Relaxed structures from a DFT study of the aqueous cleavage of the Ga-O bond of Ga(OH)2(H2O)-OGa(OH)2(H2O) (a cluster model of Ga2O3) by Cl⁻; 3 further explicit waters

They can include metastable forms and fragments. Learned potentials proposed many of the starting structures.

The reactants' complex (1 Cl, 2 Ga, 14 H and 10 O atoms, charge -1, singlet), relaxed in B3LYP-D4 in a continuum of water:
27
pbc="F F F"
O 1.133 2.135 -2.677
Ga 0.083 1.436 -1.331
O 0.198 2.291 0.31
O -1.676 1.319 -1.9
O 0.71 -0.323 -0.927
Ga -0.226 -1.789 -0.184
O -1.202 -2.513 -1.549
O 0.912 -2.879 0.742
O -1.456 -1.009 1.093
Cl 2.493 -1.014 2.868
O -3.351 0.234 -0.17
O 3.187 -0.158 -0.034
O -0.114 0.721 2.45
H 2.055 2.228 -2.393
H -0.194 3.177 0.312
H -1.754 0.929 -2.783
H 0.741 0.256 2.6
H -1.755 -3.25 -1.251
H 1.4 -2.368 1.422
H 1.669 -0.298 -0.627
H -0.975 -0.331 1.69
H -3.761 0.951 0.336
H -2.767 0.684 -0.851
H 3.771 -0.833 -0.414
H 3.063 -0.431 0.91
H -2.235 -0.524 0.658
H 0.05 1.359 1.701

The products' complex (1 Cl, 2 Ga, 14 H and 10 O atoms, charge -1, singlet), relaxed in B3LYP-D4 in a continuum of water:
27
pbc="F F F"
O 2.157 -1.642 1.223
Ga 0.461 -1.907 0.502
O -0.008 -3.637 0.081
O 0.594 -1.136 -1.275
O -0.787 -1.067 1.558
Ga -2.416 0.785 -1.126
O -1.614 -0.41 -2.333
O -1.053 2 -0.709
O -3.088 -0.091 0.344
Cl -4.099 1.862 -2.132
O 2.568 0.995 1.292
O 1.524 1.305 -1.25
O -0.094 1.642 1.86
H 2.841 -2.12 0.73
H -0.333 -4.116 0.857
H 1.059 -0.236 -1.28
H -0.311 -0.935 -1.721
H -2.204 -1.148 -2.549
H -1.301 2.918 -0.891
H -0.513 -0.145 1.765
H -2.329 -0.525 0.802
H 3.406 1.245 1.708
H 2.52 -0.004 1.312
H 0.613 1.659 -1.079
H 1.981 1.341 -0.379
H -0.448 1.833 0.958
H 0.872 1.533 1.73

An intermediate (1 Cl, 2 Ga, 14 H and 10 O atoms, charge -1, singlet), relaxed in B3LYP-D4 in a continuum of water:
27
pbc="F F F"
O 0.984 -2.451 -1.433
Ga -0.691 -1.732 -1.122
O -1.248 -2.116 0.614
O -1.876 -2.198 -2.456
O -0.566 0.177 -1.03
Ga -1.638 1.221 0.137
O -0.462 1.745 1.488
O -3.026 0.152 0.69
O 1.596 3.185 0.518
Cl -2.402 2.985 -0.971
O 2.604 -1.119 0.338
O 0.559 -0.758 2.203
O 1.905 1.055 -1.209
H 1.256 -2.361 -2.359
H -1.465 -3.051 0.744
H -2.751 -1.819 -2.288
H 2.106 -1.672 -0.314
H -0.925 2.184 2.218
H -2.653 -0.742 0.831
H 1.236 3.971 0.081
H 0.807 2.727 0.916
H 1.947 -0.976 1.06
H 0.248 0.162 2.038
H 0.376 0.529 -1.139
H -0.099 -1.316 1.72
H 2.295 0.352 -0.632
H 1.884 1.865 -0.646
